Relaxed structures from a DFT study of Cl on Zr's site in free-standing monolayer ZrNCl (β)

They can include metastable forms and reference structures, such as a clean host or a free molecule. Learned potentials proposed many of the starting structures, and made any amorphous part.

A slab (Cl55N54Zr53, net moment 1 μB), relaxed in r2SCAN+rVV10:
162
Lattice="16.2167 9.3627 0 -16.2167 9.3627 0 0 0 22" pbc="T T F"
Cl 0 2.193 7.725
Cl -14.309 8.296 7.743
Cl 14.311 8.295 7.744
Cl -3.59 2.098 7.839
Cl 3.59 2.098 7.838
Cl -8.983 5.2 7.849
Cl 8.983 5.2 7.849
Cl -3.627 8.312 7.838
Cl 0 8.331 7.822
Cl 3.627 8.312 7.838
Cl -5.451 11.432 7.84
Cl -1.824 11.444 7.816
Cl 1.823 11.444 7.816
Cl 5.451 11.432 7.84
Cl -3.653 14.554 7.819
Cl 0 14.554 7.815
Cl 3.653 14.555 7.819
Cl -5.388 5.182 7.868
Cl -1.802 5.188 7.861
Cl 1.802 5.188 7.86
Cl 5.388 5.182 7.867
Cl -7.241 8.319 7.858
Cl 7.241 8.319 7.858
Cl -10.849 8.364 7.881
Cl 10.849 8.365 7.882
Cl -9.065 11.436 7.875
Cl 9.065 11.436 7.875
Zr -1.713 1.021 9.505
Zr 1.713 1.02 9.503
Zr 0 4.181 9.648
Zr -12.623 7.292 9.636
Zr -1.809 7.307 9.635
Zr 1.809 7.307 9.634
Zr 12.622 7.292 9.637
Zr -3.63 10.409 9.631
Zr 0 10.423 9.619
Zr 3.63 10.409 9.631
Zr -5.429 13.522 9.634
Zr -1.823 13.522 9.616
Zr 1.822 13.522 9.616
Zr 5.429 13.522 9.635
Zr -0.001 16.614 9.611
Zr -3.57 4.15 9.681
Zr 3.57 4.15 9.68
Zr -7.18 4.151 9.664
Zr 7.18 4.151 9.663
Zr -9.016 7.28 9.66
Zr -5.412 7.277 9.655
Zr 5.412 7.277 9.655
Zr 9.016 7.28 9.66
Zr -10.882 10.399 9.702
Zr -7.247 10.398 9.659
Zr 7.247 10.398 9.659
Zr 10.881 10.399 9.704
N 0 18.684 9.757
N -1.861 15.591 10.05
N 1.86 15.591 10.049
N -5.362 3.106 10.139
N -1.763 3.073 10.149
N 1.763 3.072 10.149
N 5.362 3.106 10.138
N -10.807 6.238 10.093
N -7.207 6.231 10.113
N -3.599 6.236 10.109
N 3.599 6.236 10.108
N 7.207 6.231 10.113
N 10.807 6.238 10.093
N 0 6.278 10.086
N -9.063 9.369 10.126
N -5.434 9.36 10.1
N -1.814 9.388 10.075
N 1.813 9.388 10.075
N 5.434 9.36 10.1
N 9.062 9.369 10.127
N -7.241 12.478 10.104
N -3.629 12.484 10.079
N 0 12.495 10.063
N 3.629 12.484 10.079
N 7.24 12.478 10.105
N -12.766 9.424 10.176
N 12.766 9.424 10.178
N 0 16.487 11.701
N -7.167 4.145 11.829
N 7.167 4.144 11.828
N -3.553 4.165 11.843
N 3.553 4.165 11.842
N 0 4.259 11.805
N -12.583 7.289 11.792
N -9.004 7.274 11.822
N -5.407 7.283 11.82
N -1.809 7.325 11.796
N 1.809 7.325 11.796
N 5.407 7.283 11.82
N 9.003 7.273 11.822
N 12.582 7.288 11.793
N -7.24 10.395 11.822
N -3.626 10.409 11.797
N 0 10.418 11.783
N 3.625 10.409 11.797
N 7.24 10.395 11.823
N -5.435 13.514 11.799
N -1.814 13.513 11.781
N 1.813 13.513 11.781
N 5.434 13.514 11.799
N -1.372 0.98 11.867
N 1.373 0.981 11.868
N -10.893 10.366 11.854
N 10.893 10.365 11.855
Zr -1.811 9.401 12.247
Zr 1.81 9.401 12.247
Zr -3.616 12.491 12.25
Zr 0 12.502 12.232
Zr 3.616 12.491 12.25
Zr -1.781 15.605 12.245
Zr 1.78 15.606 12.245
Zr -5.361 3.104 12.292
Zr 5.361 3.104 12.291
Zr -1.723 3.192 12.32
Zr 1.724 3.192 12.319
Zr -7.2 6.233 12.278
Zr 7.199 6.233 12.278
Zr -3.597 6.266 12.272
Zr 0 6.331 12.26
Zr 3.597 6.266 12.272
Zr -12.713 9.289 12.308
Zr 12.711 9.288 12.309
Zr -9.047 9.351 12.284
Zr -5.423 9.369 12.266
Zr 5.423 9.369 12.267
Zr 9.046 9.351 12.284
Zr -7.232 12.476 12.27
Zr 7.231 12.476 12.271
Zr -5.413 15.589 12.264
Zr 5.412 15.59 12.264
Cl -0.001 0.317 12.495
Cl -3.462 2.036 14.035
Cl 3.463 2.036 14.035
Cl -1.809 11.449 14.048
Cl 1.809 11.45 14.048
Cl -3.634 14.527 14.046
Cl 3.634 14.527 14.046
Cl -5.377 5.193 14.08
Cl 5.376 5.192 14.08
Cl -1.818 5.31 14.064
Cl 1.819 5.31 14.064
Cl -10.819 8.303 14.073
Cl -7.214 8.316 14.077
Cl -3.609 8.348 14.063
Cl 3.609 8.347 14.063
Cl 7.213 8.316 14.077
Cl 10.818 8.303 14.074
Cl 0 8.369 14.057
Cl -9.058 11.431 14.081
Cl -5.426 11.44 14.063
Cl 5.426 11.44 14.064
Cl 9.057 11.431 14.082
Cl -7.226 14.549 14.072
Cl 0 14.53 14.052
Cl 7.225 14.55 14.072
Cl -1.952 17.53 14.11
Cl 1.951 17.531 14.11
Cl 0 2.603 14.275

A slab (Cl55N54Zr53, net moment 1 μB), relaxed in r2SCAN+rVV10:
162
Lattice="16.2167 9.3627 0 -16.2167 9.3627 0 0 0 22" pbc="T T F"
Cl -0.006 2.033 7.898
Cl -3.612 2.089 7.86
Cl 3.602 2.1 7.886
Cl -8.98 5.188 7.883
Cl -5.387 5.183 7.899
Cl -1.808 5.18 7.895
Cl 1.788 5.223 7.872
Cl 5.396 5.208 7.882
Cl 8.987 5.2 7.877
Cl -10.809 8.322 7.879
Cl -7.202 8.309 7.882
Cl -3.607 8.314 7.882
Cl -0.007 8.34 7.875
Cl 3.608 8.337 7.876
Cl 7.216 8.327 7.884
Cl 10.83 8.345 7.899
Cl 14.459 8.356 7.913
Cl -9.022 11.439 7.883
Cl -5.421 11.433 7.876
Cl -1.814 11.447 7.878
Cl 5.426 11.442 7.881
Cl 9.038 11.438 7.9
Cl 1.806 11.453 7.878
Cl -3.636 14.564 7.869
Cl -0.012 14.559 7.897
Cl 3.622 14.562 7.872
Cl -14.51 8.376 7.967
Zr -1.878 1.083 9.573
Zr 1.882 1.093 9.694
Zr -7.195 4.155 9.702
Zr -3.603 4.175 9.72
Zr -0.003 4.192 9.686
Zr 3.605 4.193 9.692
Zr 7.192 4.157 9.69
Zr -12.594 7.275 9.689
Zr -8.998 7.272 9.687
Zr -5.405 7.281 9.694
Zr -1.804 7.305 9.687
Zr 1.802 7.31 9.678
Zr 5.404 7.292 9.687
Zr 8.992 7.274 9.691
Zr 12.586 7.273 9.69
Zr -10.795 10.402 9.702
Zr -7.213 10.396 9.687
Zr -3.615 10.402 9.685
Zr -0.002 10.421 9.686
Zr 3.611 10.411 9.685
Zr 7.212 10.404 9.695
Zr 10.802 10.399 9.726
Zr -5.429 13.513 9.678
Zr -1.83 13.506 9.69
Zr 1.819 13.51 9.695
Zr 5.422 13.52 9.685
Zr -0.006 16.528 9.741
N 5.389 3.123 10.148
N 1.79 3.178 10.127
N -10.788 6.229 10.131
N -7.195 6.229 10.148
N 7.194 6.238 10.142
N 10.784 6.228 10.131
N -0.002 6.272 10.13
N 3.599 6.265 10.138
N -12.59 9.367 10.135
N -9.004 9.351 10.142
N -5.411 9.357 10.142
N -1.806 9.379 10.138
N 1.802 9.385 10.134
N 5.411 9.369 10.143
N -7.229 12.474 10.137
N -3.63 12.476 10.136
N -0.006 12.495 10.141
N 3.623 12.483 10.139
N 7.228 12.48 10.147
N -1.879 15.579 10.122
N 1.85 15.578 10.126
N -5.381 3.11 10.171
N -1.81 3.088 10.174
N -3.599 6.245 10.152
N 9.011 9.359 10.155
N 12.645 9.401 10.18
N -0.024 0.017 10.281
N -1.728 1.004 11.849
N 1.95 1.145 11.79
N -0.019 4.223 11.836
N -12.574 7.27 11.83
N 1.802 7.312 11.844
N 12.548 7.277 11.837
N -5.431 13.51 11.845
N -0.016 16.408 11.79
Cl -0.295 0.234 11.946
N -7.186 4.15 11.869
N -3.582 4.176 11.883
N 3.602 4.189 11.859
N 7.193 4.157 11.857
N -8.993 7.273 11.854
N -5.404 7.283 11.862
N -1.805 7.307 11.853
N 5.402 7.291 11.856
N 8.988 7.274 11.856
N -10.798 10.398 11.866
N -7.21 10.398 11.856
N -3.614 10.401 11.854
N -0.002 10.415 11.853
N 3.609 10.407 11.854
N 7.209 10.402 11.863
N 10.812 10.38 11.887
N -1.826 13.502 11.857
N 1.815 13.505 11.861
N 5.424 13.516 11.851
Zr -5.392 3.114 12.336
Zr 5.39 3.113 12.32
Zr 1.8 3.154 12.33
Zr -10.8 6.235 12.309
Zr -7.201 6.237 12.32
Zr 7.19 6.234 12.315
Zr -3.601 6.265 12.324
Zr 0.005 6.292 12.308
Zr 3.6 6.262 12.314
Zr -12.62 9.335 12.339
Zr -9.01 9.354 12.319
Zr -5.411 9.365 12.315
Zr -1.804 9.385 12.312
Zr 1.802 9.387 12.309
Zr 5.403 9.368 12.316
Zr 8.994 9.351 12.326
Zr -7.226 12.474 12.311
Zr -3.621 12.479 12.314
Zr -0.001 12.5 12.313
Zr 3.612 12.489 12.317
Zr 7.215 12.482 12.319
Zr -5.44 15.579 12.309
Zr -1.811 15.588 12.332
Zr 1.801 15.611 12.33
Zr -1.756 3.198 12.356
Zr 12.58 9.28 12.366
Cl -3.555 2.06 14.091
Cl 3.619 2.109 14.13
Cl -0.001 2.299 14.125
Cl -8.991 5.192 14.118
Cl -5.392 5.198 14.127
Cl 5.4 5.213 14.118
Cl 8.99 5.193 14.116
Cl -1.804 5.254 14.121
Cl 1.804 5.264 14.11
Cl 14.238 8.219 14.119
Cl -14.313 8.267 14.057
Cl -10.774 8.307 14.118
Cl -7.199 8.317 14.12
Cl -3.605 8.332 14.12
Cl -0.001 8.344 14.114
Cl 3.603 8.336 14.116
Cl 7.198 8.32 14.122
Cl 10.766 8.302 14.127
Cl -9.007 11.444 14.12
Cl -5.419 11.437 14.116
Cl -1.814 11.437 14.117
Cl 1.806 11.437 14.118
Cl 5.416 11.439 14.12
Cl 9.02 11.438 14.128
Cl -3.656 14.531 14.11
Cl -0.013 14.518 14.14
Cl 3.638 14.541 14.113

A slab (Cl55N54Zr53, net moment 1 μB), relaxed in r2SCAN+rVV10:
162
Lattice="16.2167 9.3627 0 -16.2167 9.3627 0 0 0 22" pbc="T T F"
Cl 0.102 2.199 7.697
Cl -14.317 8.279 7.848
Cl 14.279 8.265 7.819
Cl 12.538 11.451 7.824
Cl -5.405 5.179 7.9
Cl -1.798 5.236 7.851
Cl 1.84 5.204 7.899
Cl 5.412 5.184 7.938
Cl 9.02 5.224 7.949
Cl -10.807 8.336 7.942
Cl -7.208 8.326 7.92
Cl -3.613 8.341 7.9
Cl 3.615 8.322 7.916
Cl 7.237 8.311 7.94
Cl 0.004 8.359 7.891
Cl -12.573 11.438 7.902
Cl -9.02 11.445 7.945
Cl 5.419 11.432 7.922
Cl 9.026 11.419 7.941
Cl -5.412 11.467 7.932
Cl -1.811 11.491 7.925
Cl 1.8 11.472 7.921
Cl 7.231 14.548 7.913
Cl 3.627 14.558 7.922
Cl -3.62 14.604 7.967
Cl -0.015 14.601 7.95
Cl 10.923 8.405 8.053
Zr -1.669 1.059 9.347
Zr -3.572 4.154 9.65
Zr -14.448 10.365 9.595
Zr 3.59 4.135 9.736
Zr 0.032 4.182 9.65
Zr -12.595 7.283 9.728
Zr -8.994 7.276 9.722
Zr -5.394 7.281 9.707
Zr -1.799 7.305 9.674
Zr 1.804 7.3 9.702
Zr 5.397 7.27 9.733
Zr -7.214 10.403 9.733
Zr -3.606 10.427 9.72
Zr -0.002 10.438 9.714
Zr 3.602 10.412 9.722
Zr 7.206 10.392 9.734
Zr -9.023 13.511 9.748
Zr -5.409 13.534 9.745
Zr 5.419 13.515 9.719
Zr 9.017 13.515 9.72
Zr 1.811 13.553 9.739
Zr 0.016 16.691 9.734
Zr 9.004 7.276 9.769
Zr 12.637 7.309 9.819
Zr -10.837 10.389 9.762
Zr 10.809 10.434 9.8
Zr -1.805 13.564 9.754
N -0.016 0.044 9.853
N -1.736 3.109 10.025
N -3.59 6.217 10.133
N -0.002 6.265 10.122
N -5.384 3.112 10.188
N 1.794 3.052 10.173
N -10.776 6.224 10.169
N -7.185 6.227 10.166
N 3.594 6.226 10.173
N 7.2 6.23 10.2
N 10.819 6.253 10.218
N -12.67 9.382 10.228
N -9.017 9.361 10.19
N -5.402 9.364 10.171
N -1.804 9.387 10.151
N 1.795 9.38 10.162
N 5.401 9.352 10.18
N 9.013 9.361 10.211
N -10.832 12.467 10.207
N -7.218 12.485 10.194
N -3.602 12.509 10.195
N -0.005 12.518 10.186
N 3.609 12.49 10.179
N 7.229 12.47 10.179
N 1.839 15.628 10.179
N -1.829 15.658 10.211
N 12.806 9.566 10.35
N 13.709 10.284 11.346
N -3.536 4.119 11.823
N -0.043 4.17 11.795
N -1.808 7.304 11.833
N -7.176 4.143 11.888
N 3.546 4.141 11.896
N -12.541 7.258 11.879
N -8.97 7.267 11.883
N -5.375 7.272 11.868
N 1.785 7.291 11.862
N 5.383 7.27 11.896
N 8.983 7.266 11.925
N 12.556 7.3 11.946
N -14.556 10.286 11.926
N -10.827 10.375 11.924
N -7.203 10.393 11.898
N -3.602 10.419 11.884
N -0.005 10.427 11.877
N 3.595 10.402 11.886
N 7.189 10.394 11.902
N -9.039 13.503 11.912
N -5.424 13.514 11.911
N 1.813 13.539 11.902
N 5.431 13.502 11.881
N -1.803 13.567 11.914
N 0.03 16.575 11.862
N 10.77 10.374 11.954
Zr -1.846 3.002 12.169
Zr 1.715 3.133 12.332
Zr -7.176 6.231 12.334
Zr -3.569 6.231 12.302
Zr -0.026 6.24 12.294
Zr 3.57 6.235 12.335
Zr -5.391 9.359 12.337
Zr -1.8 9.379 12.322
Zr 1.786 9.371 12.331
Zr 5.38 9.355 12.349
Zr 3.609 12.487 12.348
Zr 7.218 12.475 12.348
Zr 10.832 12.468 12.346
Zr 5.445 15.579 12.343
Zr 5.367 3.098 12.366
Zr 7.174 6.221 12.365
Zr -12.611 9.284 12.407
Zr -9.002 9.345 12.354
Zr 8.959 9.348 12.383
Zr -7.224 12.467 12.362
Zr -3.596 12.501 12.361
Zr 0.003 12.517 12.351
Zr -5.44 15.571 12.386
Zr 1.823 15.633 12.384
Zr -1.768 15.67 12.397
Cl 0.286 0.237 12.608
Zr 12.485 9.261 12.629
Cl 3.524 2.057 14.127
Cl -8.965 5.183 14.143
Cl -5.343 5.169 14.115
Cl -1.831 5.248 14.067
Cl 1.765 5.231 14.102
Cl -7.166 8.299 14.141
Cl -3.589 8.317 14.118
Cl -0.018 8.323 14.114
Cl 3.574 8.316 14.14
Cl -1.802 11.447 14.144
Cl 1.797 11.438 14.143
Cl 5.408 11.427 14.149
Cl 3.68 14.49 14.144
Cl -3.521 2.079 14.154
Cl -0.141 2.493 14.211
Cl 5.36 5.182 14.153
Cl -10.715 8.294 14.152
Cl 7.157 8.309 14.168
Cl 14.289 8.308 14.216
Cl -9.021 11.426 14.161
Cl -5.405 11.43 14.152
Cl 9.01 11.449 14.169
Cl -7.243 14.535 14.172
Cl -3.634 14.554 14.174
Cl 0.008 14.568 14.176
Cl 10.661 8.267 14.287
Cl 2.198 17.441 14.303

A slab (Cl55N54Zr53, charge +1), relaxed in r2SCAN+rVV10:
162
Lattice="16.2167 9.3627 0 -16.2167 9.3627 0 0 0 22" pbc="T T F"
Cl 0.087 2.229 7.678
Cl 14.275 8.246 7.802
Cl 12.516 11.452 7.811
Cl 1.907 17.614 7.82
Cl -5.412 5.191 7.904
Cl 1.841 5.187 7.923
Cl -1.802 5.252 7.861
Cl -10.796 8.319 7.946
Cl -7.192 8.341 7.935
Cl 3.6 8.317 7.948
Cl -3.6 8.365 7.927
Cl 0.006 8.364 7.926
Cl -12.567 11.425 7.903
Cl 5.396 11.431 7.949
Cl 7.223 14.545 7.926
Cl 5.411 5.181 7.961
Cl 9.045 5.234 7.977
Cl 7.227 8.306 7.963
Cl 9.009 11.411 7.952
Cl -9.001 11.453 7.961
Cl -5.381 11.496 7.967
Cl -1.795 11.517 7.976
Cl 1.786 11.483 7.967
Cl -3.563 14.636 8.028
Cl -0.013 14.597 7.96
Cl 3.596 14.562 7.959
Cl 10.937 8.398 8.073
Zr -1.703 1.088 9.309
Zr -3.597 4.173 9.638
Zr 0.025 4.169 9.642
Zr -14.438 10.34 9.568
Zr 0.034 16.755 9.625
Zr 3.585 4.115 9.749
Zr -12.587 7.272 9.729
Zr -8.983 7.278 9.723
Zr -5.39 7.298 9.714
Zr -1.795 7.307 9.69
Zr 1.8 7.288 9.724
Zr -7.199 10.416 9.747
Zr -3.589 10.445 9.75
Zr -0.001 10.441 9.748
Zr 3.59 10.408 9.748
Zr 7.192 10.385 9.745
Zr 5.415 13.509 9.734
Zr 9.006 13.518 9.721
N -0.041 0.069 9.771
Zr 5.387 7.26 9.752
Zr 9.004 7.277 9.782
Zr 12.658 7.323 9.833
Zr -10.819 10.383 9.755
Zr 10.794 10.434 9.796
Zr -9.019 13.513 9.76
Zr -5.393 13.547 9.775
Zr -1.78 13.599 9.806
Zr 1.802 13.566 9.777
N -1.764 3.117 10.011
N -3.591 6.23 10.14
N -0.004 6.243 10.137
N 1.784 2.992 10.177
N -10.772 6.222 10.179
N -7.177 6.232 10.172
N 3.586 6.204 10.194
N 7.2 6.23 10.217
N 10.845 6.275 10.243
N 5.387 9.344 10.203
N -12.645 9.355 10.21
N -9.002 9.363 10.197
N -5.387 9.383 10.193
N -1.796 9.39 10.185
N 1.786 9.37 10.196
N 9.005 9.358 10.221
N -10.831 12.463 10.211
N -7.202 12.5 10.216
N -3.572 12.537 10.238
N -0.006 12.536 10.235
N 3.595 12.494 10.21
N 7.221 12.465 10.191
N 10.818 12.474 10.183
N 1.78 15.665 10.232
N 12.803 9.561 10.344
N -1.721 15.735 10.288
N 13.723 10.263 11.338
N -3.564 4.128 11.81
N -0.044 4.133 11.785
N -7.186 4.147 11.89
N 3.517 4.1 11.898
N -12.527 7.24 11.882
N -8.962 7.268 11.885
N -5.371 7.284 11.877
N -1.801 7.296 11.852
N 1.778 7.273 11.884
N 5.37 7.253 11.913
N 8.984 7.262 11.936
N -14.62 10.101 11.865
N -10.826 10.367 11.919
N -7.197 10.403 11.911
N -3.589 10.438 11.913
N -0.002 10.444 11.911
N 3.587 10.4 11.913
N 7.18 10.387 11.914
N -9.044 13.498 11.922
N -5.415 13.53 11.936
N 5.431 13.501 11.897
N 1.818 13.571 11.938
N 0.152 17.002 11.899
N 12.589 7.309 11.962
N 10.766 10.374 11.953
N -1.791 13.642 11.958
Zr -1.87 3.01 12.144
Zr 1.673 3.042 12.31
Zr -7.168 6.236 12.34
Zr -3.572 6.234 12.309
Zr -0.027 6.214 12.305
Zr 10.816 12.477 12.345
Zr -10.742 6.209 12.355
Zr 3.555 6.201 12.35
Zr 7.167 6.215 12.379
Zr 10.776 6.22 12.406
Zr -12.601 9.272 12.397
Zr -8.994 9.349 12.361
Zr 5.371 9.341 12.369
Zr 8.95 9.347 12.394
Zr -5.384 9.37 12.357
Zr -1.794 9.378 12.351
Zr 1.782 9.361 12.361
Zr -10.86 12.451 12.367
Zr -7.225 12.473 12.381
Zr -3.587 12.522 12.393
Zr 0.008 12.534 12.389
Zr 3.613 12.484 12.373
Zr 7.218 12.468 12.361
Zr -1.782 15.743 12.427
Zr 1.896 15.659 12.411
Cl -15.973 9.239 12.478
Zr 12.471 9.294 12.639
Cl -0.181 2.205 14.024
Cl 3.475 2.007 14.095
Cl -3.541 2.088 14.148
Cl 1.723 5.143 14.097
Cl -8.96 5.185 14.148
Cl -5.345 5.171 14.114
Cl -1.818 5.17 14.051
Cl -10.713 8.29 14.146
Cl -7.165 8.303 14.144
Cl -3.581 8.312 14.13
Cl -0.021 8.309 14.13
Cl 0.026 14.711 14.139
Cl 5.34 5.156 14.156
Cl 3.562 8.297 14.153
Cl 7.153 8.302 14.174
Cl -9.033 11.421 14.162
Cl -5.399 11.445 14.166
Cl 5.405 11.428 14.161
Cl 9.008 11.449 14.168
Cl -1.79 11.486 14.165
Cl 1.794 11.463 14.165
Cl -7.244 14.539 14.181
Cl 3.682 14.511 14.154
Cl -3.608 14.598 14.183
Cl -13.993 8.094 14.322
Cl 10.66 8.271 14.288
Cl 14.245 8.311 14.266

A slab (Cl55N54Zr53, charge +1), relaxed in r2SCAN+rVV10:
162
Lattice="16.2167 9.3627 0 -16.2167 9.3627 0 0 0 22" pbc="T T F"
Cl 0.106 1.998 7.767
Cl -5.402 5.163 7.831
Cl -1.81 5.213 7.788
Cl 5.433 5.224 7.836
Cl 1.82 5.26 7.787
Cl -10.767 8.282 7.813
Cl -7.174 8.309 7.832
Cl -3.599 8.338 7.834
Cl -0.006 8.38 7.827
Cl 3.611 8.362 7.838
Cl -12.557 11.444 7.829
Cl -8.973 11.448 7.836
Cl 12.562 11.423 7.767
Cl 7.231 14.529 7.839
Cl -0.041 14.578 7.848
Cl -1.802 17.671 7.824
Cl 9.045 5.239 7.871
Cl 7.244 8.332 7.865
Cl 5.408 11.447 7.856
Cl 9.024 11.414 7.876
Cl -5.384 11.469 7.857
Cl -1.809 11.494 7.871
Cl 1.782 11.485 7.865
Cl -3.592 14.62 7.911
Cl 3.577 14.559 7.857
Cl 1.734 17.695 7.871
Cl 10.963 8.407 7.99
Zr -1.774 1.137 9.353
Zr -3.609 4.174 9.593
Zr 0.028 4.219 9.566
Zr 3.624 4.194 9.617
Zr -8.981 7.268 9.624
Zr -5.396 7.28 9.63
Zr -1.799 7.308 9.61
Zr 1.805 7.317 9.619
Zr 5.402 7.292 9.646
Zr -10.761 10.39 9.626
Zr -7.19 10.4 9.64
Zr 5.418 13.512 9.65
Zr 9.008 13.512 9.649
Zr 0.015 16.564 9.558
Zr 3.64 16.62 9.63
Zr 7.204 4.158 9.651
Zr 8.995 7.278 9.692
Zr -3.603 10.412 9.652
Zr -0.007 10.429 9.655
Zr 3.599 10.413 9.653
Zr 7.196 10.4 9.663
Zr 10.779 10.426 9.742
Zr -14.269 10.457 9.667
Zr -5.414 13.526 9.671
Zr -1.825 13.532 9.699
Zr 1.805 13.519 9.685
Zr 12.621 7.291 9.759
N -1.766 3.1 9.97
N 1.8 3.195 10.014
N 0.001 6.285 10.046
N -12.524 9.299 10.043
N -10.773 6.221 10.083
N -7.181 6.219 10.089
N -3.594 6.224 10.066
N 7.202 6.242 10.115
N 3.6 6.269 10.078
N 10.822 6.255 10.15
N -8.974 9.344 10.083
N -5.39 9.357 10.098
N -1.8 9.381 10.098
N 1.79 9.391 10.1
N 5.397 9.369 10.11
N 9 9.359 10.146
N -10.806 12.481 10.085
N -7.207 12.483 10.108
N -3.609 12.496 10.136
N -0.018 12.522 10.139
N 3.603 12.49 10.119
N 7.219 12.475 10.116
N 10.821 12.465 10.122
N 1.757 15.61 10.124
N 16.206 9.366 10.217
N -1.804 15.643 10.174
N 12.764 9.544 10.28
N 13.673 10.243 11.303
N -0.071 4.18 11.703
N -14.144 10.543 11.686
N -3.579 4.138 11.756
N 3.604 4.183 11.78
N -8.973 7.265 11.792
N -5.382 7.27 11.796
N -1.81 7.29 11.777
N 1.787 7.293 11.787
N 5.389 7.283 11.813
N -10.767 10.397 11.794
N -7.191 10.393 11.809
N -3.602 10.405 11.822
N -0.008 10.428 11.822
N 3.591 10.405 11.823
N 7.182 10.402 11.836
N -9.022 13.515 11.815
N -5.427 13.513 11.838
N 1.815 13.538 11.847
N 5.42 13.512 11.817
N 9.031 13.506 11.82
N 3.648 16.596 11.774
N -0.004 16.677 11.822
N 8.98 7.266 11.85
N 12.548 7.294 11.886
N 10.758 10.366 11.901
N -1.828 13.558 11.866
Cl -0.098 18.331 11.882
Zr -1.835 3.074 12.124
Zr 1.786 3.117 12.21
Zr -3.582 6.234 12.242
Zr -0.015 6.233 12.223
Zr 5.38 3.108 12.254
Zr -10.77 6.232 12.262
Zr -7.184 6.233 12.262
Zr 3.581 6.241 12.255
Zr 7.166 6.221 12.287
Zr -8.992 9.349 12.264
Zr -5.397 9.35 12.27
Zr 8.938 9.348 12.325
Zr -12.585 9.373 12.265
Zr -1.8 9.365 12.27
Zr 1.787 9.364 12.272
Zr 5.377 9.357 12.285
Zr -7.233 12.461 12.281
Zr -3.623 12.471 12.305
Zr 0.001 12.502 12.304
Zr 3.613 12.482 12.291
Zr 7.21 12.481 12.289
Zr 10.815 12.475 12.291
Zr -5.471 15.561 12.321
Zr 1.896 15.631 12.319
Zr -1.873 15.611 12.362
Zr 12.444 9.266 12.62
Cl -0.153 2.015 13.766
Cl -1.808 5.153 13.991
Cl 1.748 5.188 14.02
Cl -14.227 8.242 14.049
Cl -10.747 8.298 14.05
Cl -0.018 8.311 14.049
Cl -3.54 2.085 14.097
Cl 3.624 2.103 14.066
Cl -8.979 5.196 14.066
Cl -5.358 5.175 14.051
Cl 5.378 5.197 14.063
Cl -7.177 8.299 14.059
Cl -3.59 8.301 14.056
Cl 3.573 8.316 14.068
Cl 7.152 8.312 14.095
Cl -9.004 11.427 14.064
Cl -5.41 11.424 14.08
Cl -1.806 11.449 14.084
Cl 1.791 11.45 14.082
Cl 5.397 11.442 14.084
Cl 8.996 11.452 14.103
Cl -7.246 14.531 14.094
Cl -3.655 14.541 14.112
Cl 3.647 14.546 14.078
Cl -0.005 14.621 14.065
Cl 10.631 8.249 14.233
Cl 14.23 8.237 14.196
